Relaxed crystal structures

MnSiO3 (P-1), relaxed in r2SCAN+U:
{"group": "P-1", "cell": {"a": 6.73, "b": 7.613, "c": 16.004, "alpha": 91.96, "beta": 96.12, "gamma": 94.8}, "sites": [["Mn", "2i", 0.0429, 0.0678, 0.1047], ["Mn", "2i", 0.0675, 0.5341, 0.606], ["Mn", "2i", 0.1595, 0.6146, 0.8059], ["Mn", "2i", 0.1725, 0.145, 0.3129], ["Mn", "2i", 0.1958, 0.6888, 0.0174], ["Mn", "2i", 0.2631, 0.2395, 0.5081], ["Mn", "2i", 0.3759, 0.8518, 0.2066], ["Si", "2i", 0.1205, 0.2065, 0.7517], ["Si", "2i", 0.2201, 0.8368, 0.4704], ["Si", "2i", 0.2412, 0.2878, 0.9342], ["Si", "2i", 0.3193, 0.9186, 0.663], ["Si", "2i", 0.3234, 0.4541, 0.1899], ["Si", "2i", 0.4227, 0.5413, 0.3807], ["Si", "2i", 0.4924, 0.8201, 0.9119], ["O", "2i", 0.0332, 0.6939, 0.4807], ["O", "2i", 0.0591, 0.1687, 0.9705], ["O", "2i", 0.0692, 0.3985, 0.7234], ["O", "2i", 0.0697, 0.922, 0.2253], ["O", "2i", 0.1379, 0.3059, 0.1933], ["O", "2i", 0.155, 0.7685, 0.6899], ["O", "2i", 0.1681, 0.0188, 0.4286], ["O", "2i", 0.1773, 0.4854, 0.9287], ["O", "2i", 0.2355, 0.1141, 0.6788], ["O", "2i", 0.2497, 0.3871, 0.3947], ["O", "2i", 0.2556, 0.8453, 0.9072], ["O", "2i", 0.2769, 0.6197, 0.1342], ["O", "2i", 0.2837, 0.2207, 0.8386], ["O", "2i", 0.3414, 0.8988, 0.5626], ["O", "2i", 0.3515, 0.0165, 0.1019], ["O", "2i", 0.3547, 0.48, 0.5773], ["O", "2i", 0.3794, 0.738, 0.4178], ["O", "2i", 0.4182, 0.5567, 0.2786], ["O", "2i", 0.448, 0.2651, 0.9958], ["O", "2i", 0.4612, 0.0717, 0.2862], ["O", "2i", 0.4946, 0.6535, 0.8422]]}

Mn2SiO4 (Pnma), relaxed in r2SCANh:
{"group": "Pnma", "cell": {"a": 10.534, "b": 6.244, "c": 4.884}, "sites": [["Mn", "4a", 0, 0, 0], ["Mn", "4c", 0.2188, 0.25, 0.4858], ["Si", "4c", 0.4033, 0.25, 0.9268], ["O", "4c", 0.047, 0.25, 0.7109], ["O", "4c", 0.4064, 0.25, 0.2577], ["O", "8d", 0.164, 0.541, 0.2864]]}

Li2Mn5Si5O16 (P1), relaxed in r2SCAN+U:
{"group": "P1", "cell": {"a": 5.131, "b": 6.999, "c": 10.208, "alpha": 88.82, "beta": 90.13, "gamma": 89.41}, "sites": [["Li", "1a", 0, 0, 0], ["Li", "1a", 0.4513, 0.464, 0.7931], ["Mn", "1a", 0.3067, 0.4483, 0.3288], ["Mn", "1a", 0.3258, 0.9549, 0.2952], ["Mn", "1a", 0.473, 0.9668, 0.8198], ["Mn", "1a", 0.8232, 0.48, 0.5146], ["Mn", "1a", 0.8262, -0.0166, 0.5011], ["Si", "1a", 0.3241, 0.7244, 0.5708], ["Si", "1a", 0.4005, 0.6886, 0.0637], ["Si", "1a", 0.8067, 0.2301, 0.2414], ["Si", "1a", 0.9085, 0.4539, 0.9883], ["Si", "1a", 0.9779, 0.2065, 0.7608], ["O", "1a", 0.009, 0.7304, 0.5437], ["O", "1a", 0.2044, 0.5316, -0.0027], ["O", "1a", 0.2869, 0.2235, 0.781], ["O", "1a", 0.3431, 0.8995, 0.0086], ["O", "1a", 0.3673, 0.6878, 0.2204], ["O", "1a", 0.4079, 0.7209, 0.7223], ["O", "1a", 0.432, 0.5248, 0.5074], ["O", "1a", 0.4432, 0.9082, 0.4885], ["O", "1a", 0.493, 0.2159, 0.2547], ["O", "1a", 0.6976, 0.616, 0.0272], ["O", "1a", 0.8412, 0.3947, 0.8387], ["O", "1a", 0.8632, 0.018, 0.8312], ["O", "1a", 0.884, 0.2243, 0.6084], ["O", "1a", 0.8888, 0.2614, 0.0841], ["O", "1a", 0.9127, 0.4103, 0.322], ["O", "1a", 0.9353, 0.0322, 0.2979]]}

Li2Zn5Si5O16 (P1), relaxed in r2SCAN+U:
{"group": "P1", "cell": {"a": 5.005, "b": 6.676, "c": 10.119, "alpha": 89.52, "beta": 89.51, "gamma": 89.87}, "sites": [["Li", "1a", 0, 0, 0], ["Li", "1a", 0.4821, 0.492, 0.8023], ["Zn", "1a", 0.3294, 0.493, 0.3293], ["Zn", "1a", 0.3377, 0.994, 0.3114], ["Zn", "1a", 0.4945, 0.9939, 0.8217], ["Zn", "1a", 0.8345, 0.5074, 0.5154], ["Zn", "1a", 0.8372, 1.0106, 0.5054], ["Si", "1a", 0.338, 0.7551, 0.5749], ["Si", "1a", 0.4486, 0.7299, 0.0695], ["Si", "1a", 0.8299, 0.2611, 0.2503], ["Si", "1a", 0.9561, 0.4836, 0.9954], ["Si", "1a", 1.0011, 0.2305, 0.7592], ["O", "1a", 0.0149, 0.7588, 0.5489], ["O", "1a", 0.2689, 0.5491, 1.0029], ["O", "1a", 0.3185, 0.2437, 0.7756], ["O", "1a", 0.3739, 0.9406, 0.0061], ["O", "1a", 0.3978, 0.7354, 0.2269], ["O", "1a", 0.4248, 0.7495, 0.7266], ["O", "1a", 0.4508, 0.5497, 0.5056], ["O", "1a", 0.4574, 0.9507, 0.4944], ["O", "1a", 0.507, 0.2514, 0.2648], ["O", "1a", 0.7644, 0.6694, 0.0392], ["O", "1a", 0.875, 0.4275, 0.845], ["O", "1a", 0.878, 0.0338, 0.8279], ["O", "1a", 0.9001, 0.2554, 0.6068], ["O", "1a", 0.9138, 0.2855, 0.0913], ["O", "1a", 0.9437, 0.4532, 0.3282], ["O", "1a", 0.953, 0.0553, 0.3111]]}
